Relaxed point defects in Be4MoN4 (P63mc)

Each is one defect in a periodic cell, named by the atoms that it adds and removes. Nearby atoms may have rearranged, and its site needn't be the most stable one. Unless it was free, the lattice is the bulk crystal's, which may come from another functional.

One N vacancy (Be72Mo18N71, charge +1), loosely relaxed in r2SCAN:
161
Lattice="8.5203 0 0 4.2602 7.3788 0 0 0 19.7518" pbc="T T T"
N 2.816 1.631 0.014
N 5.689 1.635 0.017
N 4.253 4.094 0.01
N 7.108 4.063 0.014
N 9.919 4.074 0.013
N 5.655 6.577 0.015
N 8.513 6.552 0.005
N 11.364 6.569 0.017
Mo 1.421 0.8 1.244
Mo 4.252 0.812 1.245
Mo 7.094 0.814 1.242
Mo 2.831 3.271 1.242
Mo 5.675 3.27 1.248
Mo 8.504 3.284 1.249
Mo 4.25 5.74 1.248
Mo 7.101 5.737 1.241
Mo 9.932 5.731 1.243
N 2.818 1.631 2.644
N 5.681 1.626 2.641
N 8.509 1.629 2.625
N 4.25 4.091 2.637
N 7.095 4.085 2.635
N 9.925 4.081 2.642
N 5.669 6.558 2.635
N 8.511 6.55 2.638
N 11.35 6.562 2.638
Be 2.852 0.008 3.436
Be 5.686 0.006 3.437
Be 8.523 0.016 3.435
Be 1.42 2.46 3.434
Be 4.263 2.468 3.434
Be 7.114 2.456 3.434
Be 2.847 4.919 3.434
Be 5.685 4.922 3.437
Be 8.531 4.927 3.436
N 0.003 0.003 5.056
N 2.843 0.002 5.056
N 5.683 0.002 5.057
N 1.421 2.461 5.057
N 4.263 2.462 5.054
N 7.104 2.461 5.056
N 2.843 4.922 5.054
N 5.683 4.922 5.054
N 8.523 4.922 5.056
Be 2.845 1.645 5.212
Be 5.687 1.645 5.212
Be 8.527 1.645 5.222
Be 4.266 4.105 5.216
Be 7.107 4.104 5.213
Be 9.946 4.103 5.212
Be 5.686 6.565 5.213
Be 8.526 6.564 5.219
Be 11.367 6.565 5.212
Be 0.004 0.002 6.747
Be 2.843 0.004 6.746
Be 5.685 0.004 6.747
Be 1.425 2.463 6.747
Be 4.264 2.461 6.746
Be 7.103 2.463 6.747
Be 2.843 4.923 6.746
Be 5.685 4.923 6.746
Be 8.525 4.921 6.746
N 2.849 1.647 7.416
N 5.688 1.647 7.416
N 8.528 1.646 7.416
N 4.268 4.106 7.413
N 7.108 4.106 7.415
N 9.949 4.106 7.416
N 5.688 6.566 7.415
N 8.528 6.566 7.414
N 11.369 6.566 7.416
Be 1.426 0.825 8.247
Be 4.266 0.825 8.246
Be 7.106 0.825 8.247
Be 2.846 3.284 8.246
Be 5.686 3.284 8.246
Be 8.526 3.284 8.247
Be 4.266 5.744 8.246
Be 7.106 5.744 8.245
Be 9.946 5.744 8.246
N 1.423 0.823 9.881
N 4.264 0.823 9.881
N 7.104 0.823 9.882
N 2.843 3.282 9.881
N 5.685 3.282 9.881
N 8.524 3.282 9.881
N 4.264 5.742 9.88
N 7.104 5.742 9.88
N 9.943 5.742 9.88
Mo 2.844 1.64 11.117
Mo 5.684 1.642 11.118
Mo 8.524 1.642 11.119
Mo 4.263 4.102 11.117
Mo 7.106 4.102 11.117
Mo 9.944 4.103 11.117
Mo 5.685 6.562 11.117
Mo 8.523 6.561 11.116
Mo 11.363 6.56 11.117
N 1.431 0.827 12.524
N 4.269 0.826 12.522
N 7.108 0.827 12.525
N 2.849 3.287 12.521
N 5.689 3.287 12.521
N 8.529 3.289 12.524
N 4.269 5.746 12.521
N 7.111 5.747 12.522
N 9.948 5.747 12.522
Be 1.419 2.458 13.282
Be 4.254 2.451 13.287
Be 7.092 2.459 13.281
Be 5.678 4.916 13.287
Be 8.515 4.92 13.292
Be 11.351 4.916 13.287
Be 4.256 7.369 13.281
Be 7.1 7.372 13.291
Be 9.929 7.371 13.291
N 2.837 0 14.932
N 5.681 0 14.932
N 1.42 2.459 14.92
N 4.259 2.459 14.923
N 7.098 2.459 14.92
N 2.839 4.918 14.923
N 5.679 4.918 14.924
N 8.519 4.916 14.932
N 4.259 7.376 14.92
Be 1.414 0.817 15.013
Be 7.097 0.817 15.005
Be 2.839 3.277 15.031
Be 5.673 3.277 15.027
Be 8.516 3.273 15.016
Be 4.256 5.732 15.027
Be 4.256 0.817 15.055
Be 7.095 5.734 15.055
Be 9.937 5.735 15.055
Be 2.836 0 16.619
Be 5.681 0 16.62
Be 1.436 2.468 16.599
Be 4.258 2.462 16.611
Be 7.079 2.467 16.599
Be 2.842 4.915 16.611
Be 5.674 4.915 16.611
Be 8.519 4.915 16.619
Be 4.257 7.356 16.599
N 1.397 0.827 17.327
N 4.254 0.818 17.306
N 7.112 0.825 17.336
N 2.835 3.274 17.305
N 5.675 3.274 17.308
N 8.516 3.253 17.325
N 4.254 5.735 17.308
N 7.09 5.731 17.308
N 9.938 5.732 17.307
Be 8.515 1.635 17.985
Be 2.838 1.645 18.124
Be 5.67 1.645 18.125
Be 4.254 4.094 18.125
Be 7.086 4.09 18.121
Be 9.944 4.092 18.123
Be 5.667 6.548 18.122
Be 11.362 6.545 18.125
Be 8.514 6.554 18.12

One N vacancy (Be72Mo18N71, charge -1, atomic moments summing to 1.8 μB), loosely relaxed in r2SCAN:
161
Lattice="8.5203 0 0 4.2602 7.3788 0 0 0 19.7518" pbc="T T T"
N 8.516 6.556 0
Mo 1.426 0.812 1.233
Mo 4.263 0.825 1.239
Mo 7.092 0.815 1.231
Mo 2.833 3.276 1.227
Mo 5.685 3.274 1.23
Mo 8.515 3.292 1.233
Mo 4.257 5.746 1.23
Mo 7.098 5.738 1.24
Mo 9.944 5.74 1.238
N 8.511 1.632 2.63
N 4.252 4.092 2.631
N 8.512 6.552 2.642
N 2.843 1.644 2.661
N 5.66 1.643 2.666
N 7.076 4.098 2.659
N 9.948 4.096 2.661
N 5.669 6.536 2.66
N 11.355 6.536 2.666
Be 2.835 0.012 3.392
Be 5.695 0.01 3.392
Be 8.524 0.01 3.39
Be 1.421 2.46 3.389
Be 4.263 2.47 3.403
Be 7.11 2.46 3.39
Be 2.849 4.918 3.402
Be 5.681 4.921 3.401
Be 8.527 4.911 3.392
N 0.001 0.002 5.042
N 2.841 0.001 5.042
N 5.681 0.001 5.042
N 1.42 2.46 5.043
N 4.261 2.463 5.05
N 7.103 2.46 5.042
N 2.843 4.919 5.05
N 5.68 4.919 5.05
N 8.522 4.92 5.042
Be 2.844 1.645 5.139
Be 5.684 1.645 5.129
Be 7.104 4.103 5.138
Be 9.946 4.102 5.14
Be 5.684 6.562 5.137
Be 8.525 6.562 5.134
Be 11.366 6.562 5.129
Be 8.525 1.643 5.156
Be 4.265 4.103 5.169
Be 0.001 -0.001 6.732
Be 2.843 0.002 6.73
Be 5.684 0.003 6.729
Be 1.424 2.462 6.732
Be 4.264 2.456 6.733
Be 7.1 2.461 6.732
Be 5.687 4.923 6.734
Be 8.523 4.922 6.73
Be 11.359 4.925 6.733
N 2.846 1.644 7.433
N 5.687 1.644 7.436
N 8.526 1.645 7.429
N 4.266 4.104 7.43
N 7.107 4.104 7.433
N 9.946 4.104 7.433
N 5.686 6.565 7.433
N 8.526 6.564 7.433
N 11.366 6.565 7.435
Be 1.426 0.823 8.241
Be 4.266 0.822 8.242
Be 7.104 0.823 8.243
Be 2.845 3.284 8.241
Be 5.686 3.283 8.242
Be 8.525 3.285 8.241
Be 4.265 5.744 8.242
Be 7.107 5.744 8.242
Be 9.944 5.745 8.242
N 1.423 0.823 9.888
N 4.264 0.822 9.888
N 7.104 0.823 9.889
N 2.843 3.282 9.888
N 5.684 3.282 9.889
N 8.524 3.281 9.889
N 4.264 5.742 9.887
N 7.103 5.742 9.887
N 9.944 5.742 9.887
Mo 2.844 1.641 11.126
Mo 5.685 1.641 11.126
Mo 8.525 1.64 11.128
Mo 4.263 4.102 11.125
Mo 7.107 4.104 11.126
Mo 9.944 4.103 11.126
Mo 5.684 6.562 11.125
Mo 8.524 6.56 11.124
Mo 11.365 6.56 11.126
N 1.431 0.827 12.532
N 4.27 0.826 12.528
N 7.109 0.827 12.532
N 2.849 3.287 12.526
N 5.69 3.288 12.526
N 8.53 3.289 12.531
N 4.27 5.746 12.527
N 7.111 5.748 12.528
N 9.949 5.747 12.528
Be 1.423 2.459 13.302
Be 4.254 2.455 13.31
Be 7.087 2.46 13.301
Be 5.673 4.913 13.31
Be 8.515 4.921 13.307
Be 11.355 4.913 13.311
Be 4.255 7.365 13.301
Be 7.101 7.371 13.307
Be 9.927 7.369 13.307
N 2.835 0 14.939
N 5.682 0 14.939
N 8.518 0.001 14.934
N 4.259 2.458 14.936
N 7.101 2.456 14.934
N 9.936 2.456 14.934
N 2.838 4.917 14.936
N 5.679 4.917 14.935
N 8.518 4.914 14.938
Be 1.413 0.816 15.046
Be 7.097 0.816 15.04
Be 8.516 3.273 15.047
Be 4.255 0.816 15.108
Be 2.833 3.274 15.112
Be 5.677 3.274 15.109
Be 4.255 5.736 15.109
Be 7.094 5.734 15.104
Be 9.936 5.734 15.108
Be 2.833 0 16.631
Be 5.683 0.001 16.631
Be 8.516 0.024 16.634
Be 7.12 2.443 16.633
Be 9.916 2.444 16.634
Be 4.258 2.458 16.622
Be 2.838 4.917 16.623
Be 5.678 4.917 16.622
Be 8.517 4.912 16.63
N 1.401 0.822 17.33
N 4.253 0.813 17.277
N 7.105 0.82 17.333
N 2.831 3.272 17.275
N 5.675 3.272 17.276
N 8.514 3.258 17.33
N 4.253 5.734 17.277
N 7.093 5.732 17.278
N 9.933 5.732 17.277
Be 2.836 1.642 18.131
Be 5.674 1.643 18.132
Be 4.256 4.096 18.129
Be 7.089 4.092 18.131
Be 9.941 4.093 18.131
Be 11.361 6.55 18.132
Be 5.669 6.551 18.131
Be 8.515 6.554 18.132
Be 8.514 1.635 18.219
N 2.837 1.64 19.742
N 5.675 1.642 19.742
N 4.258 4.096 19.744
N 7.094 4.09 19.743
N 9.94 4.093 19.742
N 5.67 6.556 19.744
N 11.362 6.552 19.743

One Be vacancy (Be71Mo18N72, charge -2), loosely relaxed in r2SCAN:
161
Lattice="8.5203 0 0 4.2602 7.3788 0 0 0 19.7518" pbc="T T T"
N 2.84 1.638 0.005
N 5.672 1.637 0.006
N 4.255 4.091 0.006
N 7.093 4.094 0.002
N 9.939 4.094 0.002
N 8.516 6.559 0.002
Mo 1.419 0.818 1.238
Mo 7.098 0.819 1.238
Mo 8.516 3.282 1.24
Mo 4.258 5.738 1.237
Mo 7.101 5.735 1.24
Mo 9.931 5.733 1.24
Mo 4.255 0.816 1.254
Mo 2.835 3.277 1.254
Mo 5.679 3.278 1.253
N 2.824 1.628 2.641
N 5.677 1.627 2.64
N 8.512 1.648 2.607
N 4.25 4.098 2.64
N 7.093 4.092 2.642
N 9.928 4.092 2.642
N 5.685 6.544 2.607
N 8.51 6.548 2.642
N 11.338 6.544 2.608
Be 0.01 0.008 3.402
Be 4.269 2.467 3.446
Be 7.138 2.447 3.474
Be 9.922 2.445 3.473
Be 8.53 4.927 3.451
Be 5.686 4.961 3.474
Be 11.377 4.961 3.474
Be 7.076 7.373 3.473
Be 9.984 7.375 3.474
N 0.004 0.003 4.948
N 5.693 0 5.083
N 4.264 2.462 5.051
N 7.112 2.458 5.083
N 9.937 2.457 5.083
N 5.684 4.931 5.083
N 8.525 4.923 5.071
N 11.366 4.931 5.083
N 7.095 7.378 5.083
Be 7.101 4.102 5.249
Be 9.955 4.101 5.248
Be 8.527 6.573 5.248
Be 2.842 1.643 5.262
Be 5.694 1.643 5.264
Be 4.269 4.112 5.265
Be 8.529 1.544 5.367
Be 5.601 6.616 5.365
Be 11.455 6.615 5.364
Be 4.265 2.463 6.727
Be 7.129 2.455 6.771
Be 9.925 2.456 6.768
Be 5.69 4.948 6.771
Be 8.525 4.923 6.759
Be 11.361 4.945 6.768
Be 7.088 7.369 6.768
Be 9.962 7.368 6.768
N 2.859 1.653 7.394
N 5.679 1.654 7.394
N 4.27 4.093 7.394
N 7.111 4.108 7.428
N 9.946 4.108 7.427
N 8.529 6.563 7.427
N 8.527 1.734 7.455
N 5.763 6.519 7.457
N 11.291 6.52 7.461
Be 1.285 0.743 8.136
Be 7.253 0.739 8.13
Be 4.266 5.918 8.129
Be 4.268 0.828 8.208
Be 2.851 3.285 8.207
Be 5.684 3.284 8.206
Be 8.528 3.277 8.23
Be 7.1 5.75 8.23
Be 9.956 5.75 8.231
N 1.412 0.816 9.842
N 7.117 0.815 9.841
N 4.264 5.757 9.841
N 4.263 0.818 9.861
N 2.839 3.284 9.861
N 5.688 3.285 9.862
N 8.525 3.292 9.882
N 7.112 5.738 9.882
N 9.935 5.737 9.884
Mo 2.842 1.64 11.09
Mo 5.688 1.64 11.088
Mo 8.524 1.638 11.098
Mo 4.263 4.106 11.088
Mo 7.105 4.103 11.112
Mo 9.945 4.105 11.113
Mo 5.681 6.564 11.098
Mo 8.525 6.56 11.113
Mo 11.369 6.563 11.098
N 1.431 0.829 12.511
N 4.271 0.831 12.509
N 7.109 0.828 12.511
N 2.853 3.286 12.509
N 5.687 3.286 12.51
N 8.53 3.286 12.52
N 4.27 5.747 12.511
N 7.109 5.748 12.52
N 9.952 5.748 12.52
Be 4.256 2.456 13.27
Be 7.096 2.454 13.275
Be 9.935 2.453 13.276
Be 5.674 4.916 13.275
Be 8.515 4.915 13.281
Be 11.358 4.917 13.276
Be 7.093 7.376 13.276
Be 9.938 7.376 13.276
Be 12.776 7.375 13.274
N 2.839 -0.001 14.916
N 5.679 -0.001 14.917
N 1.419 2.458 14.916
N 4.259 2.458 14.914
N 7.098 2.458 14.916
N 2.839 4.918 14.916
N 5.679 4.918 14.916
N 8.519 4.918 14.919
N 4.259 7.378 14.916
Be 4.256 0.816 15.048
Be 2.836 3.275 15.048
Be 5.675 3.275 15.048
Be 1.416 0.816 15.057
Be 7.095 0.816 15.057
Be 8.516 3.275 15.052
Be 4.256 5.735 15.057
Be 7.095 5.735 15.052
Be 9.936 5.735 15.052
Be 1.419 2.458 16.611
Be 4.258 2.458 16.61
Be 7.096 2.458 16.611
Be 2.838 4.915 16.611
Be 5.678 4.915 16.611
Be 8.518 4.917 16.612
Be 7.099 7.378 16.611
Be 9.937 7.378 16.611
Be 12.778 7.377 16.611
N 1.413 0.814 17.28
N 4.253 0.814 17.285
N 7.093 0.814 17.281
N 2.834 3.273 17.285
N 5.673 3.273 17.285
N 8.513 3.273 17.282
N 4.253 5.732 17.281
N 7.093 5.733 17.282
N 9.934 5.733 17.283
Be 2.838 1.637 18.131
Be 5.673 1.637 18.133
Be 8.515 1.637 18.125
Be 4.255 4.093 18.133
Be 7.094 4.094 18.13
Be 9.937 4.094 18.13
Be 5.676 6.554 18.125
Be 8.515 6.556 18.13
Be 11.354 6.554 18.126
N 8.517 1.638 19.747
N 5.679 6.554 19.746
N 11.352 6.554 19.748

One Mo vacancy (Be72Mo17N72, charge -4), loosely relaxed in r2SCAN:
161
Lattice="8.5203 0 0 4.2602 7.3788 0 0 0 19.7518" pbc="T T T"
N 2.84 1.641 0.024
N 5.681 1.641 0.025
N 8.519 1.638 0.034
N 4.26 4.097 0.025
N 7.099 4.095 0.024
N 9.943 4.096 0.024
N 5.677 6.557 0.024
N 8.521 6.557 0.016
N 11.363 6.557 0.025
Mo 1.422 0.819 1.267
Mo 4.26 0.82 1.262
Mo 7.096 0.817 1.267
Mo 2.842 3.281 1.266
Mo 5.677 3.28 1.265
Mo 8.521 3.28 1.266
Mo 4.259 5.734 1.265
Mo 7.1 5.738 1.261
Mo 9.941 5.737 1.262
N 2.833 1.632 2.671
N 5.672 1.632 2.671
N 8.512 1.632 2.676
N 4.253 4.091 2.673
N 7.093 4.092 2.67
N 9.933 4.092 2.671
N 5.673 6.551 2.67
N 8.513 6.551 2.668
N 11.352 6.551 2.671
Be 2.849 0.004 3.456
Be 5.687 0.005 3.456
Be 1.434 2.469 3.453
Be 4.268 2.461 3.453
Be 7.102 2.469 3.453
Be 2.845 4.926 3.453
Be 5.692 4.926 3.453
Be 8.528 4.925 3.457
Be 4.268 7.377 3.453
N 0.003 0.005 5.08
N 2.844 0.002 5.081
N 5.684 0.002 5.081
N 1.421 2.46 5.081
N 4.264 2.461 5.076
N 7.106 2.459 5.08
N 2.843 4.921 5.076
N 5.683 4.921 5.075
N 8.524 4.921 5.081
Be 8.527 1.644 5.219
Be 2.846 1.644 5.283
Be 5.688 1.644 5.28
Be 4.267 4.104 5.262
Be 7.107 4.104 5.286
Be 9.947 4.104 5.284
Be 5.687 6.564 5.285
Be 8.527 6.564 5.282
Be 11.367 6.564 5.281
Be 2.835 0.007 6.783
Be 5.694 0.008 6.786
Be 8.522 0.016 6.786
Be 4.264 2.462 6.773
Be 7.115 2.452 6.786
Be 9.93 2.453 6.788
Be 2.845 4.92 6.773
Be 5.681 4.919 6.773
Be 8.524 4.912 6.783
N 2.851 1.648 7.394
N 5.689 1.649 7.398
N 4.269 4.106 7.397
N 7.106 4.106 7.393
N 9.951 4.107 7.393
N 5.687 6.563 7.393
N 8.53 6.566 7.405
N 11.372 6.564 7.397
N 8.529 1.646 7.452
Be 4.264 0.822 8.297
Be 2.842 3.28 8.282
Be 5.684 3.278 8.284
Be 8.52 3.269 8.35
Be 4.261 5.742 8.285
Be 7.105 5.742 8.294
Be 9.944 5.741 8.295
Be 1.408 0.825 8.351
Be 7.127 0.833 8.356
N 1.494 0.775 9.925
N 4.263 0.811 9.889
N 7.035 0.78 9.926
N 2.816 3.264 9.864
N 5.698 3.261 9.87
N 8.522 3.367 9.925
N 7.103 5.743 9.885
N 9.936 5.746 9.886
N 4.255 5.76 9.87
Mo 2.804 1.61 11.101
Mo 5.715 1.613 11.106
Mo 4.251 4.089 11.111
Mo 7.125 4.085 11.109
Mo 9.899 4.084 11.104
Mo 5.675 6.58 11.11
Mo 8.519 6.551 11.132
Mo 11.36 6.592 11.108
N 4.267 0.813 12.545
N 2.85 3.286 12.534
N 5.671 3.29 12.533
N 4.265 5.723 12.534
N 7.104 5.742 12.534
N 9.94 5.748 12.546
N 1.492 0.776 12.639
N 8.519 3.363 12.634
N 7.035 0.78 12.658
Be 8.523 0.103 13.139
Be 7.191 2.409 13.141
Be 9.849 2.406 13.148
Be 4.255 2.428 13.229
Be 5.695 4.925 13.227
Be 11.333 4.926 13.229
Be 8.52 4.924 13.271
Be 7.106 7.373 13.27
Be 9.935 7.374 13.269
Be 1.428 0.808 14.746
Be 7.088 0.81 14.722
Be 8.517 3.289 14.754
N 0.002 0.004 14.872
N 4.261 2.459 14.899
N 7.106 2.458 14.873
N 9.936 2.457 14.874
Be 2.825 3.269 14.857
Be 5.692 3.268 14.85
N 2.841 4.919 14.899
N 5.681 4.919 14.899
N 8.521 4.931 14.94
Be 4.258 5.752 14.85
N 7.111 7.373 14.94
N 9.933 7.374 14.941
Be 4.259 0.811 14.998
Be 7.1 5.738 15.008
Be 9.935 5.74 15
Be 8.517 0.032 16.543
Be 7.126 2.438 16.544
Be 9.913 2.441 16.547
Be 2.808 0.02 16.594
Be 5.715 0.019 16.592
Be 4.261 2.479 16.58
Be 2.859 4.908 16.581
Be 5.658 4.905 16.58
Be 8.522 4.88 16.594
N 4.258 0.826 17.327
N 2.84 3.277 17.336
N 5.676 3.277 17.336
N 4.258 5.734 17.337
N 7.091 5.732 17.324
N 9.946 5.732 17.327
N 1.412 0.821 17.355
N 7.104 0.821 17.356
N 8.519 3.27 17.354
Be 2.828 1.65 18.1
Be 5.686 1.649 18.1
Be 8.517 1.635 18.112
Be 4.256 4.095 18.109
Be 7.09 4.079 18.098
Be 9.945 4.08 18.099
Be 5.66 6.557 18.098
Be 8.518 6.556 18.085
Be 11.374 6.557 18.1

One Mo vacancy (Be72Mo17N72, charge -2, atomic moments summing to 1.7 μB), loosely relaxed in r2SCAN:
161
Lattice="8.5203 0 0 4.2602 7.3788 0 0 0 19.7518" pbc="T T T"
N 2.839 1.638 0.018
N 5.683 1.639 0.018
N 8.52 1.639 0.026
N 4.26 4.099 0.018
N 7.098 4.095 0.017
N 9.943 4.095 0.018
N 5.681 6.556 0.018
N 8.52 6.559 0.011
N 11.361 6.555 0.019
Mo 1.417 0.818 1.259
Mo 4.262 0.822 1.254
Mo 7.102 0.817 1.259
Mo 2.843 3.277 1.257
Mo 5.677 3.278 1.257
Mo 8.521 3.282 1.258
Mo 4.262 5.74 1.257
Mo 7.103 5.736 1.254
Mo 9.937 5.737 1.254
N 2.834 1.632 2.662
N 5.674 1.632 2.662
N 8.514 1.633 2.669
N 4.254 4.092 2.662
N 7.094 4.092 2.662
N 9.935 4.093 2.662
N 5.675 6.551 2.662
N 8.514 6.552 2.661
N 11.354 6.551 2.662
Be 2.849 0.005 3.441
Be 5.69 0.006 3.441
Be 1.435 2.469 3.438
Be 4.271 2.464 3.439
Be 7.103 2.469 3.44
Be 2.848 4.926 3.44
Be 5.691 4.925 3.44
Be 8.529 4.925 3.441
Be 4.269 7.378 3.439
N 0.004 0.005 5.072
N 2.845 0.002 5.071
N 5.684 0.002 5.072
N 1.423 2.461 5.071
N 4.265 2.462 5.069
N 7.107 2.461 5.072
N 2.844 4.922 5.069
N 5.684 4.921 5.069
N 8.525 4.923 5.072
Be 2.848 1.644 5.235
Be 5.688 1.644 5.241
Be 8.528 1.645 5.185
Be 4.268 4.105 5.232
Be 7.108 4.105 5.246
Be 9.948 4.105 5.239
Be 5.688 6.564 5.24
Be 8.528 6.565 5.231
Be 11.368 6.564 5.241
Be 2.84 0.007 6.768
Be 5.69 0.006 6.77
Be 8.525 0.014 6.768
Be 4.264 2.461 6.762
Be 7.115 2.455 6.769
Be 9.937 2.456 6.769
Be 2.845 4.922 6.762
Be 5.683 4.922 6.761
Be 8.526 4.918 6.768
N 2.851 1.646 7.416
N 5.689 1.647 7.414
N 4.269 4.106 7.414
N 7.109 4.107 7.41
N 9.95 4.109 7.414
N 5.689 6.565 7.412
N 8.53 6.567 7.43
N 11.37 6.566 7.415
N 8.531 1.647 7.46
Be 1.414 0.828 8.309
Be 4.266 0.822 8.282
Be 7.123 0.832 8.312
Be 2.839 3.279 8.264
Be 5.69 3.279 8.263
Be 8.525 3.273 8.306
Be 4.265 5.749 8.265
Be 7.107 5.745 8.276
Be 9.945 5.745 8.281
N 1.514 0.772 9.911
N 4.269 0.807 9.907
N 7.029 0.779 9.912
N 2.806 3.258 9.871
N 5.705 3.254 9.872
N 8.526 3.391 9.908
N 7.103 5.742 9.896
N 4.253 5.77 9.874
N 9.935 5.754 9.904
Mo 2.808 1.597 11.096
Mo 5.717 1.612 11.106
Mo 4.252 4.089 11.104
Mo 7.133 4.094 11.105
Mo 9.89 4.095 11.099
Mo 5.69 6.583 11.107
Mo 8.524 6.561 11.147
Mo 11.357 6.595 11.107
N 4.266 0.822 12.523
N 2.84 3.28 12.491
N 5.679 3.283 12.494
N 4.261 5.733 12.497
N 7.101 5.74 12.522
N 9.944 5.745 12.524
N 1.498 0.772 12.599
N 7.03 0.778 12.616
N 8.519 3.373 12.592
Be 8.519 0.107 13.179
Be 7.193 2.404 13.182
Be 9.837 2.4 13.187
Be 2.829 0.001 13.298
Be 5.69 0.004 13.297
Be 4.251 2.428 13.252
Be 5.691 4.921 13.251
Be 8.518 4.908 13.299
Be 11.33 4.921 13.252
N 8.52 0.003 14.882
Be 1.424 0.808 14.876
Be 7.088 0.81 14.858
N 4.257 2.457 14.902
N 7.104 2.455 14.884
N 9.932 2.454 14.885
Be 2.823 3.267 14.941
Be 5.686 3.267 14.942
Be 8.514 3.285 14.887
N 2.838 4.916 14.902
N 5.677 4.916 14.902
N 8.519 4.927 14.946
Be 4.254 5.747 14.934
N 7.107 7.371 14.946
N 9.931 7.372 14.946
Be 4.256 0.81 15.059
Be 7.097 5.735 15.057
Be 9.933 5.737 15.059
Be 2.813 0.011 16.611
Be 5.705 0.013 16.611
Be 8.516 0.021 16.574
Be 7.117 2.441 16.575
Be 9.918 2.443 16.576
Be 4.257 2.474 16.596
Be 2.854 4.907 16.595
Be 5.661 4.908 16.596
Be 8.518 4.89 16.612
N 1.41 0.817 17.336
N 4.255 0.822 17.308
N 7.101 0.817 17.338
N 2.835 3.274 17.314
N 5.675 3.274 17.314
N 8.515 3.268 17.334
N 4.255 5.733 17.316
N 7.089 5.73 17.308
N 9.942 5.73 17.307
Be 2.828 1.645 18.111
Be 5.684 1.645 18.111
Be 8.516 1.634 18.122
Be 4.255 4.094 18.117
Be 7.09 4.082 18.109
Be 9.942 4.082 18.11
Be 5.662 6.556 18.11
Be 8.517 6.555 18.1
Be 11.37 6.556 18.111

One Mo vacancy (Be72Mo17N72, charge -3, atomic moments summing to 0.9 μB), loosely relaxed in r2SCAN:
161
Lattice="8.5203 0 0 4.2602 7.3788 0 0 0 19.7518" pbc="T T T"
N 2.84 1.64 0.02
N 5.678 1.64 0.021
N 8.519 1.635 0.03
N 4.259 4.094 0.022
N 7.1 4.096 0.02
N 9.939 4.096 0.02
N 5.675 6.557 0.02
N 8.519 6.554 0.011
N 11.363 6.557 0.021
Mo 1.422 0.82 1.262
Mo 4.259 0.815 1.257
Mo 7.096 0.819 1.263
Mo 2.836 3.28 1.26
Mo 5.682 3.28 1.26
Mo 8.518 3.275 1.262
Mo 4.259 5.734 1.26
Mo 7.096 5.739 1.256
Mo 9.943 5.739 1.256
N 2.833 1.631 2.668
N 5.671 1.631 2.667
N 8.512 1.631 2.674
N 4.252 4.09 2.667
N 7.092 4.092 2.668
N 9.932 4.092 2.668
N 8.512 6.55 2.665
N 5.672 6.55 2.667
N 11.352 6.55 2.667
Be 5.687 0.004 3.45
Be 1.434 2.468 3.447
Be 4.267 2.462 3.447
Be 7.101 2.468 3.447
Be 2.845 4.925 3.447
Be 5.691 4.926 3.447
Be 4.268 7.375 3.447
Be 2.848 0.004 3.45
Be 8.528 4.925 3.451
N 0.002 0.004 5.077
N 2.843 0.001 5.078
N 5.682 0.001 5.077
N 1.42 2.459 5.077
N 4.262 2.461 5.073
N 7.105 2.459 5.077
N 2.842 4.92 5.073
N 5.683 4.92 5.073
N 8.523 4.92 5.079
Be 8.526 1.644 5.199
Be 4.266 4.103 5.248
Be 2.846 1.643 5.261
Be 5.686 1.643 5.263
Be 7.107 4.103 5.265
Be 9.946 4.103 5.262
Be 5.687 6.563 5.266
Be 8.526 6.562 5.261
Be 11.366 6.563 5.265
Be 2.836 0.007 6.779
Be 5.688 0.005 6.778
Be 8.522 0.014 6.777
Be 4.263 2.461 6.768
Be 7.114 2.453 6.779
Be 9.932 2.454 6.781
Be 2.844 4.919 6.768
Be 5.682 4.919 6.769
Be 8.524 4.91 6.78
N 2.849 1.647 7.408
N 5.687 1.647 7.404
N 4.269 4.106 7.405
N 7.107 4.105 7.407
N 9.95 4.105 7.408
N 5.687 6.563 7.404
N 8.528 6.565 7.419
N 11.369 6.563 7.402
N 8.528 1.645 7.459
Be 1.404 0.824 8.335
Be 4.263 0.825 8.293
Be 7.118 0.826 8.327
Be 2.842 3.281 8.275
Be 5.687 3.279 8.275
Be 8.519 3.258 8.339
Be 4.263 5.747 8.275
Be 7.107 5.743 8.289
Be 9.944 5.74 8.289
N 1.487 0.762 9.924
N 4.257 0.816 9.901
N 7.014 0.76 9.906
N 2.83 3.272 9.869
N 5.704 3.259 9.871
N 8.51 3.354 9.933
N 7.109 5.742 9.896
N 9.931 5.736 9.895
N 4.255 5.777 9.872
Mo 2.81 1.633 11.114
Mo 5.712 1.615 11.101
Mo 4.266 4.103 11.107
Mo 7.149 4.084 11.108
Mo 9.917 4.076 11.118
Mo 5.702 6.605 11.1
Mo 8.522 6.557 11.141
Mo 11.346 6.6 11.092
N 4.268 0.824 12.525
N 2.865 3.296 12.514
N 5.679 3.287 12.514
N 4.266 5.743 12.51
N 7.108 5.744 12.526
N 9.945 5.748 12.531
N 1.492 0.772 12.621
N 7.029 0.774 12.636
N 8.518 3.361 12.617
Be 8.52 0.098 13.158
Be 4.262 2.432 13.242
Be 7.189 2.405 13.159
Be 9.844 2.402 13.163
Be 5.692 4.928 13.234
Be 11.34 4.936 13.241
Be 8.519 4.919 13.283
Be 7.1 7.375 13.283
Be 9.939 7.376 13.282
Be 1.427 0.808 14.796
Be 7.087 0.809 14.776
Be 8.516 3.287 14.802
N 8.521 0.005 14.877
N 4.261 2.459 14.901
N 7.106 2.456 14.876
N 9.936 2.456 14.873
Be 2.826 3.27 14.895
Be 5.691 3.27 14.895
N 2.841 4.92 14.901
N 5.68 4.919 14.898
N 8.521 4.929 14.941
Be 4.258 5.752 14.899
N 7.111 7.373 14.941
N 9.932 7.374 14.943
Be 4.259 0.813 15.04
Be 7.1 5.737 15.036
Be 9.935 5.739 15.036
Be 2.807 0.018 16.601
Be 5.714 0.018 16.6
Be 8.516 0.032 16.557
Be 7.125 2.438 16.556
Be 9.914 2.442 16.557
Be 4.26 2.48 16.588
Be 2.858 4.908 16.588
Be 5.661 4.907 16.587
Be 8.521 4.881 16.601
N 1.411 0.82 17.346
N 4.257 0.825 17.313
N 7.103 0.82 17.35
N 2.838 3.276 17.324
N 5.676 3.277 17.325
N 8.518 3.269 17.345
N 4.257 5.734 17.325
N 7.09 5.731 17.312
N 9.945 5.731 17.313
Be 2.826 1.649 18.104
Be 5.687 1.648 18.105
Be 8.517 1.635 18.117
Be 4.257 4.095 18.113
Be 7.09 4.079 18.102
Be 9.943 4.079 18.104
Be 5.66 6.558 18.103
Be 8.517 6.555 18.089
Be 11.373 6.557 18.105
